Relaxed surfaces of Ni3GeGa2 (P6/mmm)

Miller indices refer to the conventional cell with roughly a = 4.9 Å, c = 4.0 Å. A slab's termination, or an adsorbate's site, needn't be the most stable one. Unless it was free, the lattice is the bulk crystal's, which may come from another functional.

A (0001) slab (8 Ga, 4 Ge and 12 Ni atoms), relaxed in r2SCAN with the first 12 atoms held:
24
Lattice="4.8724 0 0 -2.4362 4.2196 0 0 0 28.1464" pbc="T T F"
Ga 2.436 1.407 11.038
Ga 0 2.813 11.038
Ge 0 0 13.061
Ni 2.436 0 13.061
Ni -1.218 2.11 13.061
Ni 1.218 2.11 13.061
Ga 2.436 1.407 15.085
Ga 0 2.813 15.085
Ge 0 0 17.109
Ni 2.436 0 17.109
Ni -1.218 2.11 17.109
Ni 1.218 2.11 17.109
Ga 2.436 1.407 6.941
Ga 0 2.813 6.941
Ge 0 0 8.942
Ni 2.436 0 9.031
Ni -1.218 2.11 9.031
Ni 1.218 2.11 9.031
Ga 2.436 1.407 19.134
Ga 0 2.813 19.134
Ni 2.436 0 21.066
Ni -1.218 2.11 21.066
Ni 1.218 2.11 21.066
Ge 0 0 21.368

A (0001) slab (16 Ga, 8 Ge and 24 Ni atoms), relaxed in r2SCAN:
48
Lattice="4.8724 0 0 0 8.4392 0 0 0 30.1702" pbc="T T F"
Ga 2.436 1.643 6.994
Ga 0 2.577 6.994
Ge 2.436 4.281 8.83
Ge 0 8.378 8.83
Ni 2.436 0 9.006
Ni 0 4.219 9.006
Ni 1.218 2.11 9.084
Ni 3.654 2.11 9.084
Ni 1.218 6.329 9.095
Ni 3.654 6.329 9.095
Ga 2.436 1.393 11.045
Ga 0 2.826 11.045
Ga 0 5.6 11.028
Ga 2.436 7.059 11.028
Ni 1.218 6.329 13.047
Ni 3.654 6.329 13.047
Ni 2.436 -0.001 13.054
Ni 1.218 2.11 13.066
Ni 3.654 2.11 13.066
Ni 0 4.22 13.054
Ge 2.436 4.22 13.067
Ge 0 8.438 13.067
Ga 2.436 1.394 15.089
Ga 0 2.826 15.089
Ga 0 5.613 15.081
Ga 2.436 7.045 15.081
Ge 0 0.001 17.103
Ni 2.436 0.001 17.116
Ni 1.218 2.11 17.123
Ni 3.654 2.11 17.123
Ni 0 4.219 17.116
Ge 2.436 4.219 17.103
Ni 1.218 6.329 17.104
Ni 3.654 6.329 17.104
Ga 2.436 1.38 19.142
Ga 0 2.839 19.142
Ga 0 5.613 19.125
Ga 2.436 7.046 19.125
Ni 1.218 2.11 21.075
Ni 3.654 2.11 21.075
Ni 1.218 6.329 21.086
Ni 3.654 6.329 21.086
Ni 2.436 0 21.164
Ni 0 4.22 21.164
Ge 0 0.061 21.34
Ge 2.436 4.158 21.34
Ga 0 5.862 23.176
Ga 2.436 6.797 23.176

A (10-13) slab (16 Ga, 8 Ge and 24 Ni atoms), relaxed in r2SCAN with the first 20 atoms held:
48
Lattice="4.8724 0 0 2.4362 13.2901 0 0 0 24.2607" pbc="T T F"
Ge 2.436 5.252 10.203
Ni 4.872 5.252 10.203
Ga 2.436 11.227 10.417
Ni 1.218 3.242 10.845
Ni 3.654 3.242 10.845
Ga 2.436 8.548 11.274
Ni 2.436 1.233 11.488
Ge 4.872 1.233 11.488
Ga 4.872 7.208 11.702
Ni 3.654 12.513 12.13
Ni 6.09 12.513 12.13
Ga 4.872 4.528 12.559
Ni 2.436 10.504 12.773
Ge 4.872 10.504 12.773
Ga 2.436 3.189 12.987
Ni 3.654 8.494 13.415
Ni 6.09 8.494 13.415
Ga 2.436 0.509 13.844
Ge 2.436 6.485 14.058
Ni 4.872 6.485 14.058
Ge 2.423 12.956 7.429
Ga 2.434 6.99 7.5
Ga 4.87 6.08 7.685
Ni 2.418 0.021 7.839
Ni 3.669 11.215 8.376
Ni 6.064 11.216 8.376
Ga 4.877 3.633 8.482
Ge 4.868 9.195 8.715
Ni 2.432 9.235 8.933
Ni 4.919 1.417 8.975
Ga 2.465 1.982 9.088
Ni 3.663 7.263 9.609
Ni 6.08 7.262 9.609
Ga 4.87 12.526 10.02
Ga 2.433 12.5 14.24
Ni 1.208 4.475 14.652
Ni 3.663 4.472 14.652
Ga 2.465 9.754 15.173
Ni 2.431 2.501 15.328
Ni 4.919 10.319 15.286
Ge 4.868 2.541 15.545
Ga 4.874 8.103 15.779
Ni 1.191 0.52 15.885
Ni 3.669 0.522 15.885
Ni 2.418 11.715 16.422
Ga 4.87 5.656 16.575
Ga 2.434 4.747 16.761
Ge 4.86 12.07 16.832

A (10-10) slab (8 Ga, 4 Ge and 12 Ni atoms), relaxed in r2SCAN with the first 12 atoms held:
24
Lattice="4.0475 0 0 0 4.8724 0 0 0 29.4518" pbc="T T F"
Ga 2.024 2.436 11.21
Ni 0 1.218 11.913
Ni 0 3.654 11.913
Ga 2.024 0 12.616
Ni 0 0 14.023
Ge 0 2.436 14.023
Ga 2.024 0 15.429
Ni 0 1.218 16.132
Ni 0 3.654 16.132
Ga 2.024 2.436 16.836
Ge 0 0 18.242
Ni 0 2.436 18.242
Ga 2.024 0 7.178
Ni 0 1.18 7.768
Ni 0 3.693 7.768
Ga 2.024 2.436 8.195
Ge 0 0 9.815
Ni 0 2.436 9.808
Ga 2.024 2.436 19.674
Ni 0 1.211 20.344
Ni 0 3.661 20.344
Ga 2.024 0 21.2
Ni 0 0 22.439
Ge 0 2.436 22.443

A (20-21) slab (12 Ga, 6 Ge and 18 Ni atoms), relaxed in r2SCAN:
36
Lattice="4.8724 0 0 2.4362 9.1288 0 0 0 23.9581" pbc="T T F"
Ga 4.868 8.059 7.002
Ge 2.435 5.521 7.255
Ni 4.871 5.728 7.325
Ni 1.174 1.006 7.46
Ni 3.697 1.005 7.46
Ga 4.87 3.131 7.469
Ga 2.435 2.504 8.791
Ni 3.661 4.59 9.125
Ni 6.082 4.589 9.126
Ni 2.436 0.012 9.221
Ge 2.435 9.069 9.181
Ga 4.872 6.686 9.534
Ga 2.435 6.031 10.741
Ni 2.436 3.595 10.989
Ge 4.872 3.573 10.994
Ni 3.652 8.143 11.077
Ni 6.092 8.143 11.078
Ga 2.437 1.141 11.374
Ga 4.872 0.498 12.584
Ni 1.221 2.624 12.881
Ni 3.653 2.625 12.881
Ni 2.436 7.173 12.969
Ge 4.872 7.195 12.964
Ga 2.437 4.736 13.217
Ga 4.873 4.081 14.424
Ni 4.873 1.627 14.737
Ge 2.437 1.699 14.777
Ni 3.663 6.178 14.832
Ni 6.084 6.178 14.833
Ga 2.437 8.264 15.167
Ni 1.263 0.633 16.498
Ni 3.612 0.634 16.498
Ga 4.874 7.636 16.489
Ni 4.873 5.039 16.633
Ge 2.437 5.247 16.703
Ga 4.876 2.708 16.956
